Relaxed structures from a DFT study of rutile TiO2; (101) film at 0% biaxial strain

They can include metastable forms, forms that only their symmetry keeps from distorting, and reference structures, such as a clean host or a free molecule. Many lattices were held, and may come from another functional. Learned potentials proposed many of the starting structures, and made any amorphous part.

A crystal, started in the rutile structure (TiO2), relaxed in PBEsol while clamped as a (101) film:
{"group": "C2", "cell": {"a": 9.186, "b": 11.757, "c": 6.496, "beta": 135.0}, "sites": [["O", "4c", 0.0541, 0.4988, 0.8042], ["O", "4c", 0.0542, 0.7493, 0.8041], ["O", "4c", 0.0548, 0.2489, 0.805], ["O", "4c", 0.0549, 0.9992, 0.8048], ["O", "4c", 0.2498, 0.6243, 0.3043], ["O", "4c", 0.2499, 0.6238, 0.6954], ["O", "4c", 0.25, 0.3741, 0.304], ["O", "4c", 0.25, 0.374, 0.6949], ["Ti", "4c", 0.2428, 0.624, 0.9931], ["Ti", "4c", 0.2442, 0.9991, 0.499], ["Ti", "4c", 0.2452, 0.249, 0.4899], ["Ti", "4c", 0.2493, 0.374, 0.992]]}

A crystal, started in the rutile structure (TiO2), relaxed in r2SCAN+rVV10 while clamped as a (101) film:
{"group": "P4_2/mnm", "cell": {"a": 4.584, "c": 2.951}, "sites": [["O", "4g", 0.1956, 0.1956, 0.5], ["Ti", "2a", 0, 0, 0]]}

A crystal, started in the rutile structure (TiO2), relaxed in LDA while clamped as a (101) film:
{"group": "P4_2/mnm", "cell": {"a": 4.552, "c": 2.919}, "sites": [["O", "4g", 0.196, 0.196, 0.5], ["Ti", "2a", 0, 0, 0]]}
